Relaxed point defects in AuAc2S4Rb3 (R-3m)

Each is one defect in a periodic cell, named by the atoms that it adds and removes. Nearby atoms may have rearranged, and its site needn't be the most stable one. Unless it was free, the lattice is the bulk crystal's, which may come from another functional.

One S vacancy (Ac14Au7Rb21S27), relaxed in r2SCAN:
69
Lattice="8.9548 7.7551 0 -20.1483 -3.8775 0 0 -2.585 19.7833" pbc="T T T"
Au -13.432 0 0.01
Au -8.956 0.02 -0.001
Au -4.493 -0.011 0
Au -6.698 3.869 0
Rb -17.882 -2.602 2.202
Rb -13.417 -2.588 2.228
Rb -11.198 1.307 2.227
Rb -6.716 1.293 2.229
Rb -2.266 1.278 2.203
Rb 0.001 5.202 2.202
Rb 4.467 5.159 2.228
S -15.669 -1.292 4.51
S -11.196 -1.291 4.51
S -6.711 -1.294 4.508
S -8.957 2.581 4.508
S -4.479 2.59 4.509
S 6.716 6.461 4.51
Ac -13.432 0 6.07
Ac -8.952 -0.003 6.066
Ac -4.477 0.003 6.066
Ac -0.001 -0.019 6.069
Ac -6.719 3.877 6.066
Ac -2.255 3.887 6.069
Ac 2.255 3.886 6.07
S -13.427 -2.591 7.63
S -8.953 -2.601 7.617
S -11.19 1.3 7.63
S -6.716 1.292 7.637
S -2.225 1.301 7.616
S 2.225 1.299 7.617
S 4.469 5.169 7.63
Rb -11.191 -1.293 9.902
Rb -6.718 -1.291 9.901
Rb -2.239 -1.291 9.902
Rb -8.953 2.586 9.901
Rb -4.477 2.582 9.901
Rb 0 2.585 9.897
Rb 4.476 2.584 9.902
S -15.671 -3.877 12.153
S -13.432 0 12.152
S -8.955 0 12.153
S -4.477 -0.001 12.153
S 0 0 12.153
S -2.239 3.877 12.153
S 2.239 3.877 12.153
Ac -13.432 -2.585 13.725
Ac -8.955 -2.585 13.724
Ac -4.477 -2.586 13.724
Ac -11.193 1.293 13.725
Ac -6.715 1.293 13.724
Ac -2.238 1.292 13.725
Ac 2.238 1.292 13.725
S -17.909 -5.169 15.286
S -11.194 -1.293 15.287
S -6.716 -1.293 15.285
S -2.238 -1.294 15.286
S -4.477 2.585 15.287
S -0.001 2.585 15.286
S 4.478 2.584 15.287
Rb -15.668 -3.879 17.559
Rb -11.194 -3.875 17.559
Rb -8.952 0.008 17.553
Rb -4.471 -0.007 17.554
Rb 0 0 17.559
Rb 2.231 3.875 17.553
Rb 6.714 3.875 17.559
Au -11.194 1.291 19.775
Au -2.239 1.294 19.776
Au 2.241 1.292 19.776
